Relaxed structures: amorphous Ni55N39Ti6

A learned potential made each cell by melting and quenching, and DFT then relaxed it at 0 K.

A cell of the glass, with its volume free (N38Ni54Ti6), relaxed in r2SCAN:
98
Lattice="10.3895 0 0 0 10.3895 0 0 0 10.3895" pbc="T T T"
Ni 8.622 9.087 0.323
N 6.359 1.795 0.369
Ni 2.777 1.546 0.629
N 7.248 4.5 0.648
N 9.432 6.106 0.587
Ni 1.375 9.628 0.849
Ni 10.052 2.498 0.99
N 6.982 9.292 0.963
N 0.981 1.177 1.165
Ni 7.582 2.883 1.374
Ni 3.85 9.664 1.385
Ni 7.408 0.609 1.482
Ni 5.04 1.641 1.576
Ni 2.84 6.011 1.63
Ti 10.341 7.417 1.737
Ni 5.811 4.939 1.765
Ni 8.111 5.91 1.923
N 8.713 1.695 2.137
Ni 9.93 0.28 2.171
N 3.442 2.124 2.299
N 4.114 5.011 2.339
Ni 7.701 8.94 2.583
Ni 1.556 2.169 2.679
N 1.491 6.666 2.666
N 0.573 9.211 2.687
N 8.77 7.398 2.909
N 6.831 5.518 3.249
N 3.887 9.259 3.188
Ni 3.775 3.528 3.336
Ni 3.689 0.679 3.375
Ti 2.146 8.378 3.419
Ni 9.406 2.428 3.601
Ni 5.042 5.561 3.873
N 6.622 8.9 4.049
Ni 7.283 7.136 4.108
Ni 9.789 8.526 4.052
N 0.709 2.627 4.269
Ni 4.973 8.32 4.341
Ni 1.118 6.193 4.461
Ni 7.221 4.687 4.8
N 8.27 3.162 4.867
Ni 1.927 3.863 4.872
Ni 1.41 1.163 5.002
N 3.651 4.669 4.97
Ni 9.97 3.847 5.267
N 1.9 7.735 5.257
Ni 7.767 9.472 5.289
Ni 3.332 6.501 5.461
Ni 3.668 1.26 5.842
N 0.838 5.039 5.771
N 9.517 8.95 5.813
Ni 0.915 9.21 5.9
N 2.382 0.032 6.033
Ni 5.956 6.374 6.094
Ni 8.814 7.309 6.063
N 4.66 7.64 6.092
Ni 3.251 8.794 6.18
Ti 7.13 2.558 6.374
N 7.456 0.511 6.452
N 6.532 4.638 6.545
N 5.063 2.231 6.558
Ti 4.581 4.096 6.57
Ni 9.422 0.206 6.718
Ni 10.335 5.502 7.168
Ni 5.58 0.588 7.264
N 8.7 6.229 7.529
Ni 1.612 0.674 7.567
Ni 5.132 8.195 7.784
Ni 7.853 4.613 7.911
Ni 7.436 9.736 7.917
N 7.931 2.779 8.098
Ni 7.299 7.215 8.149
N 10.236 1.021 8.183
Ni 3.887 2.194 8.199
N 3.449 4.078 8.214
N 0.952 6.235 8.559
N 5.632 9.742 8.594
Ni 9.624 2.73 8.749
Ni 9.985 9.656 8.847
N 8.395 8.594 8.939
Ni 3.75 10.053 8.996
N 2.717 1.197 9.145
Ni 6.947 1.606 9.067
Ni 4.483 5.391 9.115
N 5.626 6.891 9.107
Ti 1.869 4.745 9.252
Ti 9.648 6.962 9.301
Ni 0.899 1.212 9.691
Ni 1.789 7.475 9.792
Ni 6.779 5.803 9.924
N 0.318 3.628 10.018
Ni 4.158 7.577 10.004
Ni 5.807 3.493 10.199
N 3.026 6.042 10.217
Ni 9.041 4.435 10.306
N 0.162 8.497 10.291
N 2.958 8.947 10.351
Ni 5.802 10.254 10.35

A cell of the glass, with its volume free (N40Ni56Ti6), relaxed in r2SCAN:
102
Lattice="10.5226 0 0 0 10.5226 0 0 0 10.5226" pbc="T T T"
Ni 9.798 8.975 0.031
Ni 0.73 6.833 0.057
Ni 0.874 4.415 0.226
Ni 10.327 1.344 0.503
N 8.907 2.582 0.457
Ni 7.09 9.419 0.461
N 1.707 1.178 0.746
Ni 3.452 5.915 0.699
Ni 4.937 10.411 0.693
N 2.24 7.32 0.777
N 7.021 5.313 0.91
Ni 3.403 8.609 1.096
Ni 7.286 7.129 1.281
N 9.73 10.281 1.31
Ni 3.116 0.856 2.013
Ni 1.535 2.633 1.961
N 0.398 4.033 1.976
Ni 5.719 5.436 2.221
Ni 0.779 10.29 2.193
Ni 9.307 2.94 2.259
N 3.882 4.981 2.263
N 4.169 9.84 2.309
N 7.404 8.602 2.401
Ni 8.291 10.255 2.439
Ni 2.021 4.992 2.546
Ni 1.494 7.499 2.454
N 8.253 1.5 2.797
Ni 5.899 9.597 2.78
Ni 4.306 3.336 3.044
N 2.79 2.179 3.311
N 0.985 8.967 3.397
Ni 6.663 1.221 3.471
N 0.922 6.193 3.514
Ni 2.81 9.284 3.47
Ni 6.686 7.448 3.711
Ni 10.458 4.735 3.832
Ni 4.155 5.717 3.986
N 5.991 5.835 4.008
N 5.623 2.509 4.075
N 9.327 3.379 4.069
Ni 9.446 1.554 4.181
Ni 4.23 1.305 4.286
Ni 1.792 0.956 4.408
Ni 2.11 3.415 4.506
Ni 6.215 4.15 4.63
Ni 10.452 9.774 4.622
Ni 7.638 9.874 4.847
Ni 1.874 5.861 4.993
N 3.319 10.302 4.985
N 6.336 8.59 5.133
N 0.215 1.052 5.404
Ni 8.854 4.119 5.586
N 3.562 6.027 5.662
N 9.071 9.185 5.659
Ni 6.04 1.986 5.825
Ni 2.014 9.431 5.952
Ti 4.871 9.608 5.966
N 2.291 2.797 6.216
N 7.113 3.684 6.219
Ni 9.364 0.361 6.413
Ni 3.341 4.436 6.422
Ni 0.224 6.583 6.719
Ni 3.051 7.393 6.723
N 1.305 8.002 6.743
Ni 0.907 3.93 6.801
N 9.854 4.992 6.841
Ni 6.315 7.599 6.8
Ni 1.231 1.278 6.918
N 5.293 0.671 7.09
Ni 8.939 8.252 7.193
Ni 7.106 0.172 7.37
Ti 3.748 1.972 7.353
Ni 7.989 2.492 7.369
Ni 8.335 5.859 7.41
N 4.547 8.245 7.379
N 7.341 8.883 7.69
Ti 6.131 4.284 7.811
N 4.261 3.735 7.918
N 8.717 0.94 8.093
N 6.618 6.144 8.089
N 2.363 1.248 8.447
Ni 0.624 8.246 8.371
Ni 10.361 4.915 8.613
Ni 10.247 0.158 8.713
N 1.354 3.898 8.801
Ni 5.233 10.118 8.768
N 7.261 3.265 9.025
Ni 3.021 4.692 9.003
Ni 7.004 7.778 9.094
Ni 4.343 7.742 9.172
Ni 9.217 6.972 9.37
N 4.135 5.977 9.536
N 0.768 9.49 9.638
Ti 7.808 1.545 9.751
Ni 1.65 2.408 9.769
N 3.944 9.376 9.933
Ti 2.342 10.487 9.861
N 6.324 0.338 10.122
Ni 5.836 5.871 10.099
N 9.941 5.529 10.289
Ti 8.301 4.323 10.399
N 8.227 8.038 10.483

A cell of the glass, with its volume free (N38Ni54Ti6), relaxed in r2SCAN:
98
Lattice="10.1509 0 0 0 10.1509 0 0 0 10.1509" pbc="T T T"
N 9.776 1.68 0.1
Ni 7.974 4.647 0.099
N 5.902 9.728 0.242
N 2.43 5.192 0.338
Ni 9.563 6.919 0.4
Ni 3.175 3.42 0.499
Ni 4.625 8.362 0.563
N 3.052 1.529 0.708
Ni 1.258 1.729 1.041
Ni 4.17 5.546 1.006
N 2.761 8.368 0.956
N 4.885 3.875 1.072
N 5.484 6.838 1.135
Ni 4.589 0.675 1.198
Ni 0.858 4.942 1.177
N 10.087 8.598 1.194
Ni 9.38 3.064 1.32
Ni 7.001 0.349 1.431
Ni 6.391 3.007 1.47
Ni 7.246 6.473 1.703
Ni 1.293 7.543 1.925
N 8.535 0.353 2.331
N 9.784 4.384 2.541
Ni 3.281 8.962 2.633
N 1.19 1.334 2.918
Ni 5.119 6.938 2.927
Ti 0.132 9.805 2.874
Ni 7.982 4.503 2.962
N 4.205 0.397 3.064
Ni 8 1.926 3.075
N 6.648 3.169 3.336
Ni 5.42 1.787 3.444
N 6.82 5.956 3.437
Ni 0.679 5.478 3.514
N 1.619 8.478 3.503
Ti 0.225 2.819 3.757
Ni 7.783 9.727 3.812
Ni 5.542 4.587 3.905
Ni 2.6 6.968 3.898
Ti 2.864 1.587 4.037
N 4.2 6.006 4.195
Ni 5.313 9.525 4.158
N 4.226 3.02 4.345
Ni 6.94 7.368 4.584
Ni 0.253 7.827 4.749
N 9.493 9.554 4.727
N 8.913 2.205 4.93
N 1.598 3.225 4.97
Ti 3.07 4.502 4.958
N 1.262 6.205 5.03
Ni 7.147 2.725 5.199
N 6.717 9.146 5.215
Ni 4.474 7.456 5.262
N 8.557 7.127 5.518
N 2.915 0.814 5.749
Ni 9.951 0.889 5.78
Ni 9.764 5.781 5.875
Ni 4.394 2.08 6.071
Ti 8.315 8.903 6.243
N 5.96 3.032 6.537
Ni 9.568 3.109 6.496
Ni 4.172 9.801 6.482
Ni 1.984 6.351 6.691
N 3.222 4.779 6.827
Ni 7.613 6.131 6.815
Ni 1.95 3.151 6.919
N 4.057 8.05 6.873
Ni 5.095 4.603 7.087
Ni 1.827 0.415 7.205
N 0.595 1.797 7.192
N 9.005 4.747 7.194
Ni 7.409 3.841 7.341
Ni 5.748 7.826 7.467
N 4.657 1.088 7.67
N 6.02 6.053 7.708
Ni 2.727 8.454 8.001
Ni 6.186 1.95 8.135
Ni 0.27 8.054 8.137
N 8.796 9.189 8.176
Ni 0.112 5.57 8.266
N 1.586 6.768 8.435
N 2.412 3.074 8.747
Ni 2.695 4.911 8.659
N 1.339 9.554 8.732
Ni 8.016 7.619 8.776
Ni 4.902 9.861 8.833
Ni 0.68 2.436 8.919
Ni 3.695 1.766 9.069
N 7.204 3.334 9.147
Ni 7.285 9.842 9.167
Ni 5.498 3.935 9.533
Ni 5.905 6.414 9.503
Ni 8.017 1.917 9.825
Ti 9.855 9.83 9.871
N 9.783 5.155 9.96
Ni 2.6 6.972 9.97
N 7.731 6.481 10.111
Ni 2.623 9.934 10.126

A cell of the glass, with its volume free (N40Ni56Ti6), relaxed in r2SCAN:
102
Lattice="10.3351 0 0 0 10.3351 0 0 0 10.3351" pbc="T T T"
Ni 0.043 1.704 0.107
N 7.462 6.643 0.144
N 10.153 7.447 0.142
Ni 1.151 8.76 0.613
Ni 2.908 2.78 0.658
N 0.025 10.265 0.758
Ni 5.348 3.559 0.933
Ni 1.355 6.406 0.871
Ni 4.47 10.1 0.889
Ni 7.066 8.39 1.003
N 2.823 9.393 1.049
N 6.302 10.095 0.989
Ni 5.945 6.173 1.103
N 6.813 2.59 1.19
Ni 1.791 0.617 1.251
N 1.252 2.467 1.301
N 8.818 4.41 1.368
N 4.538 5.095 1.435
Ti 9.118 6.417 1.487
Ni 0.278 4.042 1.695
Ni 9.371 9.312 2.017
Ni 6.739 1.103 2.204
Ni 8.06 3.127 2.4
N 0.477 5.807 2.379
N 5.952 7.559 2.364
Ni 2.709 8.221 2.446
Ni 4.152 1.728 2.6
Ni 5.768 9.307 2.807
Ni 4.545 6.524 2.897
Ni 1.942 2.678 2.988
Ni 3.93 4.218 2.952
N 8.703 7.651 2.969
Ni 1.987 5.777 3.417
N 5.262 0.605 3.49
N 9.764 10.189 3.536
N 7.725 1.797 3.7
Ni 7.018 7.096 3.747
Ni 1.146 0.373 3.833
Ni 9.499 1.592 3.917
Ni 10.059 6.687 3.885
N 2.15 9.191 3.892
N 3.59 2.787 4.024
N 3.645 5.645 4.2
Ni 3.819 9.935 4.154
N 0.817 2.222 4.379
Ni 8.623 8.981 4.361
Ni 6.608 0.612 4.738
Ni 10.239 3.799 4.691
N 0.852 5.419 4.888
Ni 7.878 2.925 5.114
Ni 4.861 2.451 5.306
Ni 2.365 2.25 5.374
Ni 7.482 5.286 5.373
Ni 5.073 5.879 5.371
N 10.007 7.822 5.406
N 6.609 6.875 5.544
Ti 1.344 8.688 5.604
N 4.514 9.065 5.584
Ni 6.291 8.752 5.713
N 8.877 4.282 5.932
N 7.797 9.919 5.864
Ti 2.527 5.502 5.987
N 6.429 2.367 6.211
Ni 4.636 0.3 6.456
Ti 10.003 5.895 6.466
N 2.405 7.34 6.492
N 4.291 4.816 6.83
Ti 9.201 9.017 6.938
N 0.623 9.913 6.944
N 1.951 2.073 7.131
Ni 5.911 3.997 7.089
Ni 3.861 8.31 7.063
Ti 7.373 0.971 7.333
Ni 7.11 6.647 7.309
Ni 2.257 0.298 7.478
Ni 3.425 3.184 7.469
N 8.842 7.178 7.517
Ni 8.978 3.445 7.61
N 1.14 5.303 7.593
Ni 1.039 3.476 7.858
Ni 10.257 1.047 7.986
Ni 4.733 6.13 8.019
N 3.9 0.698 8.076
N 7.273 3.648 8.248
Ni 2.23 6.667 8.247
N 8.763 10.306 8.509
N 4.607 7.965 8.751
Ni 5.051 9.789 8.807
N 6.252 1.04 8.943
N 10.042 2.665 8.881
Ni 4.594 1.823 9.347
N 3.476 3.255 9.337
Ni 7.091 5.072 9.342
Ni 8.807 6.906 9.258
Ni 6.196 7.453 9.363
Ni 7.016 2.615 9.725
Ni 9.5 9.16 9.841
Ni 7.442 0.031 9.903
N 2.608 6.343 9.954
Ni 9.119 3.775 10.06
Ni 3.704 4.925 10.127
Ni 3.409 7.993 10.154

A cell of the glass, with its volume free (N38Ni54Ti6), relaxed in r2SCAN:
98
Lattice="10.3784 0 0 0 10.3784 0 0 0 10.3784" pbc="T T T"
Ni 3.899 0.859 0.017
Ni 7.581 0.488 0.131
N 5.644 0.676 0.457
Ni 8.06 2.816 0.503
N 7.436 4.453 0.614
Ni 0.356 6.428 0.667
Ti 8.743 8.174 0.944
Ni 10.221 3.762 1.186
N 7.127 7.001 1.322
Ni 2.77 5.767 1.373
N 4.619 5.231 1.611
Ni 8.361 5.595 1.598
Ti 1.345 10.147 1.601
N 8.132 1.422 1.712
Ni 6.046 4.029 1.693
N 9.826 9.531 1.964
Ni 6.312 1.134 2.111
N 9.664 6.755 2.265
Ni 5.769 6.47 2.405
N 1.918 8.608 2.493
N 1.91 1.135 2.759
N 0.281 3.542 2.892
Ni 0.339 5.372 2.914
Ni 8.723 0.301 3.027
Ni 7.984 2.78 2.966
N 2.18 5.667 3.138
Ti 0.203 8.2 3.191
Ni 4.088 4.961 3.341
N 5.159 1.08 3.507
Ni 1.976 3.861 3.515
Ni 2.702 7.311 3.616
Ni 0.452 1.931 3.654
Ni 5.545 2.88 3.943
Ni 7.077 4.905 3.855
Ti 3.314 1.353 4.012
N 6.311 6.49 4.119
N 3.69 3.313 4.181
N 7.292 3.299 4.632
N 8.001 10.344 4.688
Ni 6.213 0.416 4.904
Ni 4.745 6.845 4.967
N 0.236 8.681 5.062
N 9.992 1.977 5.21
Ni 9.94 0.071 5.257
Ni 8.231 1.81 5.322
N 3.145 7.669 5.342
N 3.108 0.214 5.597
Ni 2.976 3.577 5.836
Ni 6.901 6.567 5.831
Ti 1.938 9.046 5.937
Ni 7.769 9.144 6.008
Ni 7.451 3.989 6.321
Ni 9.726 7.752 6.334
N 5.658 1.054 6.558
Ni 2.125 1.382 6.637
Ni 4.516 10.114 6.713
N 5.26 6.672 6.754
N 0.536 0.395 6.934
N 4.369 3.745 6.935
Ni 10.282 2.245 7.007
N 7.96 7.553 6.977
N 1.65 3.107 7.064
N 0.252 6.319 7.072
Ni 0.831 4.656 7.213
Ni 3.778 7.734 7.206
Ni 5.636 2.625 7.397
Ni 8.854 5.923 7.516
Ni 6.156 8.148 7.599
Ni 6.847 0.369 7.694
Ni 9.3 10.323 7.657
Ni 4.904 5.204 7.792
N 2.052 8.61 7.86
N 8.073 4.367 8.03
Ni 7.906 2.52 8.251
Ni 3.153 3.267 8.262
Ni 1.284 10.286 8.56
Ti 0.938 7.216 8.661
Ni 8.357 8.227 8.693
N 8.284 0.832 8.836
N 4.761 8.189 8.886
Ni 9.653 4.063 9.002
Ni 3.307 9.293 9.082
Ni 6.716 4.498 9.33
Ni 9.874 1.566 9.48
N 5.353 5.79 9.495
Ni 3.731 6.776 9.609
Ni 5.646 9.64 9.702
Ni 1.624 4.465 9.838
N 9.872 7.693 9.836
Ni 1.925 1.985 9.991
N 3.7 2.689 9.972
N 0.432 3.037 10.021
Ni 5.609 2.369 10.079
N 1.97 6.244 10.063
Ni 6.233 7.337 10.124
N 7.348 8.946 10.12
N 2.224 0.085 10.179
Ni 4.302 4.423 10.262

A cell of the glass, with its volume free (N40Ni56Ti6), relaxed in r2SCAN:
102
Lattice="10.3632 0 0 0 10.3632 0 0 0 10.3632" pbc="T T T"
Ni 5.062 6.07 0.022
N 4.47 1.331 0.143
Ni 5.604 2.938 0.201
Ni 1.855 4.62 0.27
N 0.517 5.828 0.314
Ni 7.292 9.601 0.279
Ni 7.516 7.092 0.388
Ti 0.344 7.774 0.407
Ni 1.109 1.948 0.587
N 3.323 5.768 0.555
Ni 8.623 2.06 0.92
N 8.438 3.931 1.133
Ni 9.269 5.549 1.163
N 8.399 0.232 1.298
Ni 2.796 7.433 1.395
Ni 6.885 4.85 1.542
N 6.108 6.56 1.484
N 9.038 7.373 1.48
Ni 3.856 4.422 1.642
Ni 5.359 8.37 1.694
Ti 4.166 1.348 2.015
N 5.16 3.052 2.049
N 1.23 8.369 1.998
N 2.177 1.395 2.103
Ni 8.566 8.976 2.248
N 4.947 10.014 2.522
Ti 1.198 10.182 2.735
Ni 6.75 2.597 2.886
Ni 8.957 3.663 2.908
N 4.067 7.599 2.922
Ni 10.29 7.424 3.053
Ni 8.541 0.859 3.19
N 2.949 4.219 3.321
Ni 5.717 6.507 3.251
Ti 1.591 2.729 3.538
Ni 3.326 6.038 3.506
Ni 4.9 4.066 3.681
Ni 6.237 0.182 3.807
N 10.32 0.783 3.802
N 7.747 9.567 3.76
N 0.081 3.905 3.943
N 8.125 2.436 4.018
Ni 1.272 5.283 4.091
Ti 3.914 9.23 4.082
N 2.092 9.747 4.381
Ni 8.133 7.915 4.517
N 4.778 0.96 4.663
N 6.529 7.119 4.704
Ni 9.369 5.491 4.818
N 9.846 7.281 4.783
N 2.269 6.578 4.964
Ni 1.283 8.175 5.143
Ni 6.004 2.335 5.222
N 5.609 4.141 5.275
N 1.853 2.113 5.371
Ni 6.845 5.505 5.434
Ti 0.734 0.523 5.476
Ni 8.564 2.555 5.816
Ni 0.575 3.479 5.788
N 4.519 8.644 5.835
Ni 3.604 1.759 5.856
N 8.23 4.366 5.954
Ni 5.347 10.278 6.127
Ni 6.087 7.861 6.246
Ni 3.506 7.177 6.251
Ni 1.798 5.586 6.542
N 9.337 1.044 6.616
Ni 10.091 7.256 6.61
Ni 4.66 4.162 6.789
N 0.669 8.947 6.767
Ni 7.6 0.565 6.983
Ni 9.437 4.686 7.279
N 3.816 2.623 7.401
Ni 7.107 3.783 7.405
N 0.897 4.194 7.448
N 3.542 5.618 7.387
Ni 5.56 1.878 7.667
Ni 9.946 10.069 7.745
N 6.125 10.291 7.753
Ni 5.149 6.355 7.936
Ni 7.603 6.16 8.018
Ni 9.108 1.99 8.245
Ni 2.728 4.017 8.168
N 9.379 6.558 8.156
Ni 1.465 8.509 8.407
Ni 6.291 8.537 8.658
Ni 0.522 5.739 8.842
Ni 8.72 8.134 8.843
N 6.347 3.144 8.906
Ni 0.657 3.163 8.979
Ni 2.916 6.414 9.004
Ni 3.556 2.058 9.144
N 6.399 6.795 9.17
N 10.227 9.086 9.325
Ni 5.306 0.272 9.367
Ni 7.817 3.761 9.734
Ni 4.061 8.427 9.753
N 9.898 1.987 9.902
N 2.254 3.008 9.933
N 2.352 7.93 9.906
Ni 9.573 0.194 10.225
N 5.592 9.135 10.356
